Relaxed point defects in Sn13O10F6 (C2/c)

Each is one defect in a periodic cell, named by the atoms that it adds and removes. Nearby atoms may have rearranged, and its site needn't be the most stable one. Unless it was free, the lattice is the bulk crystal's, which may come from another functional.

Sn in place of one O atom (F36O59Sn79, charge -1, atomic moments summing to 0.6 μB), loosely relaxed in r2SCAN:
174
Lattice="7.4337 -11.1562 -0.0664 7.4337 11.1562 -0.0664 -1.5916 0 22.1644" pbc="T T T"
Sn 7.998 -9.403 0.174
Sn 7.976 -1.933 0.316
O 4.967 2.527 0.26
Sn 7.995 5.433 0.266
O 4.85 -4.811 0.394
O 12.317 -1.16 0.367
F 2.65 3.722 1.042
Sn 3.941 0.76 1.121
O 14.651 -0.117 1.176
O 7.301 3.507 1.174
Sn 11.379 4.539 1.221
O 7.189 -3.812 1.255
F 9.837 0.125 1.332
Sn 11.373 -2.867 1.4
F 2.48 -3.539 1.527
Sn 5.141 -3.278 1.948
Sn 12.649 0.471 1.864
O 1.905 1.289 1.946
Sn 5.272 4.031 1.878
O 9.309 4.989 2.125
O 9.232 -2.386 2.202
F 6.612 -6.274 2.784
F 6.645 0.856 2.786
Sn 8.527 -4.351 2.896
O 4.251 2.345 2.886
Sn 8.593 3.025 2.869
O 11.601 -1.167 2.984
Sn 1.099 -0.475 3.038
O 4.223 -4.94 3.069
Sn 2.191 3.039 3.108
F 6.53 8.542 3.054
Sn 9.534 -0.592 3.267
Sn 9.56 6.713 3.307
O 14.005 0.028 3.761
O 6.66 3.414 3.824
O 6.717 -3.843 3.997
Sn 5.573 1.643 4.371
Sn 5.622 -5.628 4.479
Sn 12.961 -1.676 4.54
F 1.568 1.224 4.478
F 8.959 4.271 4.831
F 9.103 -3.2 5.016
Sn 6.472 -9.368 5.086
Sn 6.839 4.858 5.402
F 12.074 0.762 5.531
Sn 7.119 -2.503 5.595
F 4.865 3.943 5.841
F 4.95 -3.264 6.131
Sn 8.448 -5.805 6.43
Sn 8.373 1.693 6.403
Sn 8.159 8.446 6.66
O 7.249 3.434 6.924
O 7.37 -4.055 7.049
Sn 0.474 0.267 7.127
Sn 4.054 -1.353 7.437
Sn 11.837 2.754 7.582
Sn 4.463 6.628 7.592
O 9.738 2.346 7.845
O 9.816 -5.159 7.9
F 7.457 -6.657 8.005
O 2.382 -2.487 7.967
F 7.349 0.911 8.005
Sn 5.5 2.854 8.05
Sn 5.514 -4.606 8.119
Sn 12.849 -0.907 8.161
F 6.983 7.982 8.326
O 4.815 4.882 8.71
O 12.003 1.048 8.777
O 4.865 -2.679 8.858
Sn 8.849 -3.493 8.983
Sn 8.914 3.977 9.001
F 3.667 -0.175 9.309
F 11.608 -3.737 9.424
F 11.462 3.7 9.414
O 6.886 -4.102 9.749
O 6.841 3.406 9.686
Sn 2.772 4.388 9.66
Sn 1.681 0.527 9.821
Sn 10.068 0.59 9.768
Sn 2.595 -3.337 9.941
O 6.505 10.69 9.971
O 9.253 -5.03 10.554
Sn 6.071 -2.136 10.618
O 9.209 2.464 10.581
Sn 6.152 5.353 10.554
Sn 6.033 -9.662 10.719
O 1.663 -1.506 10.716
Sn 7.245 -5.499 11.415
O 11.444 1.064 11.44
Sn 7.192 2.016 11.389
O 4.147 4.868 11.364
O 4.109 -2.605 11.511
Sn 7.106 9.309 11.548
Sn 10.64 -4.481 12.187
O 6.474 -3.593 12.326
Sn 10.585 2.921 12.285
O 6.513 3.958 12.29
Sn 3.114 -0.864 12.42
O 6.391 -10.943 12.479
F 9.122 -0.09 12.55
F 1.828 3.64 12.62
F 1.66 -3.793 12.749
Sn 4.475 3.393 12.974
Sn 4.477 -4.095 13.109
Sn 11.84 -0.377 13.092
O 8.61 -4.934 13.195
O 8.545 2.492 13.211
O 1.06 -1.214 13.4
Sn 7.829 -3.004 13.944
F 5.879 -0.898 13.928
Sn 7.861 4.476 13.942
F 5.868 -8.319 14.045
O 3.604 5.109 14.038
F 6.03 6.604 14.004
Sn 0.343 0.758 14.097
O 10.915 1.334 14.1
O 3.493 -2.36 14.163
Sn 8.97 -6.614 14.404
Sn 8.824 0.788 14.414
Sn 1.429 -2.909 14.605
O 5.926 -3.473 14.992
O 6.017 4.005 14.996
O 13.363 0.271 15.071
Sn 4.944 5.77 15.531
Sn 4.919 -1.674 15.565
Sn 12.267 2.042 15.559
F 8.309 -4.205 15.918
F 8.371 3.22 15.952
F 0.894 -0.423 16.161
Sn 6.225 -4.938 16.538
Sn 6.299 2.548 16.525
Sn 6.303 9.988 16.645
F 4.251 3.329 17.023
F 4.19 -4.278 17.11
F 11.652 -0.488 17.194
Sn 7.719 5.746 17.525
Sn 7.727 -1.785 17.569
Sn 0.203 2.106 17.622
O 6.571 -3.501 18.046
O 6.633 3.985 18.062
O -0.84 0.318 18.22
Sn 3.704 0.854 18.624
Sn 3.73 -6.597 18.801
Sn 11.131 -2.925 18.756
O 1.651 1.394 18.93
O 9.078 5.102 18.992
O 9.038 -2.427 19.079
F 6.64 -0.953 19.106
Sn 12.142 0.738 19.13
Sn 4.764 4.493 19.092
F 6.707 6.581 19.104
F 6.73 -8.281 19.239
Sn 4.792 -2.922 19.152
O 4.108 2.551 19.784
O 4.004 -4.855 19.942
O 11.422 -1.194 19.913
Sn 0.697 -0.254 20.057
Sn 8.138 3.444 20.106
Sn 8.188 -4.033 20.292
F 3.421 0.014 20.511
F 10.766 -3.782 20.631
F 10.792 3.749 20.629
Sn 1.936 -4.379 20.82
O 6.102 -3.422 20.81
Sn 1.952 3.111 20.829
O 6.108 4.016 20.752
Sn 9.376 -0.695 20.863
O -1.338 0.202 20.873
O 1.015 1.311 21.561
Sn 5.364 2.055 21.63
O 8.439 4.988 21.662
Sn 5.302 -5.3 21.793
O 8.436 -2.464 21.774
Sn 5.332 9.519 21.834

Sn in place of one O atom (F36O59Sn79, charge -3, atomic moments summing to 0.5 μB), loosely relaxed in r2SCAN:
174
Lattice="7.4337 -11.1562 -0.0664 7.4337 11.1562 -0.0664 -1.5916 0 22.1644" pbc="T T T"
Sn 8.019 -2.052 0.296
O 12.375 -1.252 0.251
O 4.951 2.476 0.297
Sn 8.079 -9.459 0.378
Sn 8.015 5.366 0.385
O 4.932 -4.98 0.467
O 7.31 3.441 1.233
O 7.305 10.893 1.192
O 7.285 -3.935 1.266
Sn 11.393 -2.944 1.273
F 9.94 0.072 1.269
Sn 3.992 0.713 1.298
Sn 11.403 4.426 1.349
F 2.767 3.72 1.509
F 2.494 -3.658 1.601
Sn 12.683 0.353 1.752
Sn 5.11 4.045 1.825
Sn 5.275 -3.411 2.044
O 9.327 -2.455 2.106
O 1.931 1.158 2.237
O 9.309 4.928 2.232
F 6.697 0.84 2.834
F 6.696 -6.458 2.914
O 11.677 -1.252 2.885
O 4.439 2.384 2.939
Sn 8.574 2.968 2.937
Sn 8.614 -4.37 3.02
Sn 1.039 -0.807 2.982
F 6.73 8.597 2.953
O 4.275 -5.103 3.104
Sn 9.599 -0.667 3.21
Sn 9.66 6.637 3.418
Sn 2.38 2.704 3.585
O 14.036 -0.019 3.734
O 6.664 -3.914 3.901
O 6.79 3.486 3.977
Sn 12.997 -1.769 4.502
Sn 5.669 1.627 4.476
Sn 5.694 -5.722 4.566
F 3.273 1.073 4.706
Sn 5.889 -9.329 4.822
F 8.95 -2.943 4.808
F 9.151 4.253 4.992
Sn 6.823 -2.393 5.432
Sn 7.085 4.877 5.512
F 12.082 0.293 5.571
F 4.825 -3.302 5.786
F 4.97 4.148 6.037
Sn 8.349 -6.212 6.388
Sn 0.847 -0.721 6.427
Sn 8.381 1.559 6.445
Sn 8.016 -9.148 6.902
O 7.139 -3.697 7.035
O 7.348 3.362 7.025
Sn 11.854 2.729 7.581
Sn 4.313 6.584 7.635
Sn 4.289 -0.625 7.659
O 9.714 -5.245 7.793
O 9.74 2.218 7.927
Sn 5.313 -4.349 7.97
F 7.319 0.725 7.991
Sn 5.411 2.908 7.973
F 7.212 -6.176 8.142
Sn 13.345 -1.116 8.116
O 2.187 -1.043 8.209
Sn 8.566 -3.442 8.673
O 4.72 -2.374 8.688
O 4.696 4.831 8.741
O 12.089 1.091 8.825
Sn 8.774 3.908 8.946
F 7.406 8.45 8.887
Sn 2.225 -2.902 9.438
F 11.569 3.743 9.355
F 11.469 -3.878 9.546
F 4.155 0.174 9.602
Sn 1.555 0.567 9.627
Sn 10.125 0.589 9.642
Sn 2.543 4.417 9.583
O 6.664 -3.925 9.698
O 6.736 3.374 9.681
O -0.533 -0.203 9.923
O 9.05 -4.959 10.425
Sn 5.98 -9.497 10.625
Sn 5.937 -2.025 10.566
O 9.12 2.426 10.557
Sn 6.012 5.302 10.581
O 1.662 -1.395 10.847
Sn 7.085 -5.39 11.287
O 3.945 4.926 11.349
O 4.04 -2.582 11.437
O 11.403 1.139 11.414
Sn 7.102 1.957 11.372
Sn 7.07 9.442 11.518
Sn 10.465 -4.347 11.908
Sn 10.451 2.95 12.227
O 6.383 -3.552 12.335
O 13.783 0.282 12.327
O 6.323 3.884 12.275
Sn 3.093 -0.885 12.404
F 1.721 3.618 12.481
F 9.165 -0.112 12.59
F 8.969 7.35 12.572
Sn 4.123 3.292 12.752
Sn 4.315 -4.112 12.875
Sn 11.748 -0.322 12.981
O 8.572 -4.918 13.105
O 8.454 2.468 13.201
O 0.957 -1.228 13.446
Sn 7.724 -3.02 13.923
Sn 7.646 4.471 13.857
F 5.831 -8.299 14.022
F 5.793 -0.996 14.025
Sn 0.302 0.784 14.029
F 5.849 6.267 13.952
O 3.409 -2.502 14.126
O 10.879 1.344 14.11
O 3.458 4.724 14.182
Sn 8.769 -6.629 14.297
Sn 8.798 0.813 14.439
Sn 1.326 -2.985 14.522
O 5.931 -3.565 15.084
O 13.401 0.311 15.058
O 6.074 3.828 15.134
Sn 12.251 2.043 15.54
Sn 4.789 -1.855 15.593
Sn 4.798 5.461 15.575
F 8.336 -4.329 15.948
F 8.478 3.024 16.135
F 0.917 -0.33 16.258
Sn 6.307 -4.99 16.596
Sn 6.442 2.429 16.649
Sn 6.329 10.008 16.606
F 11.671 -0.468 17.112
F 4.219 -4.285 17.24
F 4.3 3.244 17.16
Sn 7.666 -1.735 17.555
Sn 0.261 2.028 17.623
Sn 7.769 5.672 17.573
O 6.628 -3.513 18.115
O -0.834 0.29 18.225
O 6.689 3.929 18.159
Sn 11.147 -2.908 18.621
Sn 3.705 0.782 18.714
Sn 3.727 -6.678 18.834
O 9.067 -2.377 18.994
Sn 12.175 0.773 19.11
O 1.63 1.363 19.086
Sn 4.791 4.437 19.143
O 9.088 5.056 19.107
F 6.719 6.576 19.084
F 6.683 -8.303 19.16
Sn 4.767 -3.033 19.188
F 6.679 -0.918 19.159
O 11.485 -1.202 19.803
O 4.059 2.5 19.862
O 4.041 -4.95 19.998
Sn 8.169 -4.057 20.126
Sn 0.665 -0.301 20.174
Sn 8.142 3.387 20.185
F 10.85 -3.771 20.494
F 3.395 -0.064 20.588
F 10.856 3.645 20.656
O 6.084 -10.889 20.816
O 6.14 -3.538 20.82
Sn 9.399 -0.742 20.76
Sn 1.987 2.975 20.813
O 6.11 3.947 20.823
Sn 1.984 -4.483 20.949
O 8.471 -2.514 21.669
O 1.026 1.21 21.75
Sn 5.386 2.016 21.746
Sn 5.364 9.462 21.688
Sn 5.368 -5.428 21.836
O 8.455 4.903 21.767

Sn in place of one O atom (F36O59Sn79, charge -5, atomic moments summing to 0.5 μB), loosely relaxed in r2SCAN:
174
Lattice="7.4337 -11.1562 -0.0664 7.4337 11.1562 -0.0664 -1.5916 0 22.1644" pbc="T T T"
Sn 8.009 -2.03 0.265
O 12.368 -1.217 0.255
Sn 8.092 -9.465 0.443
O 4.945 -5.009 0.439
O 4.906 2.508 0.359
Sn 7.992 5.395 0.428
O 7.276 -3.885 1.227
F 9.919 0.131 1.226
O 7.299 10.892 1.229
Sn 11.387 -2.887 1.32
O 7.268 3.484 1.27
Sn 3.968 0.732 1.395
Sn 11.403 4.443 1.392
F 2.449 -3.678 1.583
F 2.722 3.759 1.552
Sn 12.702 0.403 1.79
Sn 5 4.086 1.872
Sn 5.254 -3.422 2.027
O 9.312 -2.384 2.079
O 1.953 1.165 2.254
O 9.272 4.946 2.253
F 6.656 -6.364 2.742
O 11.656 -1.197 2.876
F 6.687 0.951 2.881
Sn 8.554 2.986 2.947
O 4.371 2.43 3.017
F 6.722 8.666 3.025
O 4.265 -5.123 3.069
Sn 8.595 -4.287 3.057
Sn 1.011 -0.902 3.051
Sn 9.574 -0.587 3.182
Sn 9.687 6.65 3.433
O 14.05 0.009 3.742
Sn 2.267 2.693 3.686
O 6.584 -3.884 3.851
O 6.798 3.524 4.017
Sn 5.798 -5.793 4.545
Sn 5.643 1.725 4.534
Sn 12.893 -1.628 4.601
F 8.82 -2.804 4.745
Sn 6.124 -9.208 4.753
F 3.123 1.156 4.845
F 9.172 4.246 5.007
Sn 6.585 -2.227 5.248
F 12.031 0.328 5.378
Sn 7.134 4.91 5.556
F 4.59 -3.055 5.671
F 5.035 4.198 6.039
Sn 8.699 -6.465 6.07
Sn 0.695 -0.518 6.447
Sn 8.443 1.597 6.462
O 6.874 -3.384 6.907
O 7.393 3.387 7.051
Sn 7.672 -8.92 7.281
O 10.012 -5.381 7.621
Sn 4.156 -0.6 7.608
Sn 12.044 2.891 7.648
Sn 4.507 6.587 7.639
Sn 5.187 -4.228 7.823
F 7.231 0.692 7.859
F 7.569 -5.675 7.964
Sn 5.486 2.889 7.999
Sn 13.185 -1.021 8.145
O 9.673 2.148 8.064
O 2.062 -0.998 8.199
Sn 8.443 -3.647 8.376
O 4.585 -2.346 8.656
O 12.123 1.107 8.808
O 4.902 4.836 8.763
F 7.33 8.426 8.867
Sn 8.839 3.877 9.017
Sn 2.045 -2.89 9.309
Sn 2.609 4.403 9.39
O 6.542 -3.939 9.605
F 11.512 -3.927 9.574
F 4.066 0.216 9.553
Sn 10.158 0.587 9.596
F 11.635 3.665 9.59
Sn 1.519 0.572 9.667
O 6.81 3.295 9.72
O 6.864 10.929 9.89
O 9.041 -5.049 10.321
Sn 5.919 -2.053 10.483
Sn 6 -9.485 10.647
Sn 6.077 5.26 10.611
O 9.153 2.429 10.665
O 1.634 -1.474 10.847
Sn 7.073 -5.41 11.163
O 3.983 4.919 11.32
O 11.425 1.12 11.429
Sn 7.146 1.899 11.412
O 4.09 -2.607 11.469
Sn 7.045 9.415 11.534
Sn 10.465 -4.352 11.732
O 6.464 -3.586 12.261
Sn 10.493 2.929 12.256
O 6.324 3.791 12.305
Sn 3.1 -0.936 12.365
O 13.789 0.226 12.376
F 1.695 3.539 12.425
F 9.168 -0.161 12.638
Sn 4.061 3.217 12.616
F 9.023 7.288 12.64
Sn 4.397 -4.129 12.881
Sn 11.726 -0.384 12.931
O 8.609 -4.983 13.066
O 8.48 2.427 13.295
O 0.971 -1.281 13.47
Sn 7.803 -3.1 13.849
Sn 7.635 4.43 13.864
F 5.841 -8.394 14.043
F 5.846 -0.973 14.003
Sn 0.324 0.737 14.021
F 5.796 6.156 13.972
O 3.456 -2.507 14.133
Sn 8.751 -6.702 14.231
O 10.915 1.221 14.159
O 3.449 4.494 14.19
Sn 8.828 0.754 14.486
Sn 1.396 -3.008 14.565
O 5.966 -3.59 15.009
O 13.496 0.251 15.123
O 6.131 3.757 15.203
Sn 4.866 -1.861 15.562
Sn 12.281 1.935 15.574
Sn 4.741 5.309 15.573
F 8.345 -4.358 15.953
F 8.538 3.066 16.346
F 1.01 -0.39 16.37
Sn 6.311 -5.012 16.544
Sn 6.528 2.397 16.736
Sn 6.423 9.967 16.666
F 11.716 -0.5 17.118
F 4.221 -4.279 17.181
F 4.317 3.158 17.216
Sn 7.691 -1.788 17.515
Sn 0.304 1.994 17.623
Sn 7.75 5.658 17.589
O 6.624 -3.544 18.068
O 6.671 3.932 18.22
O -0.808 0.281 18.257
Sn 11.159 -2.909 18.615
Sn 3.705 -6.675 18.8
Sn 3.715 0.766 18.768
O 9.072 -2.408 18.98
F 6.694 -8.283 19.111
F 6.688 -0.933 19.087
Sn 12.194 0.765 19.12
O 1.638 1.345 19.124
O 9.077 5.064 19.13
F 6.701 6.588 19.091
Sn 4.782 -3.052 19.157
Sn 4.763 4.419 19.174
O 11.483 -1.209 19.807
O 4.033 2.491 19.92
O 4.064 -4.96 19.965
Sn 8.195 -4.063 20.148
Sn 0.671 -0.312 20.219
Sn 8.108 3.404 20.229
F 10.858 -3.789 20.479
F 3.394 -0.081 20.638
F 10.873 3.621 20.598
O 6.082 -10.896 20.837
O 6.161 -3.528 20.781
Sn 9.404 -0.739 20.768
Sn 1.967 2.958 20.858
O 6.077 3.957 20.857
Sn 1.989 -4.489 20.95
O 8.482 -2.51 21.664
Sn 5.357 9.477 21.722
Sn 5.387 -5.419 21.839
O 1.027 1.19 21.782
Sn 5.349 2.048 21.829
O 8.428 4.93 21.782
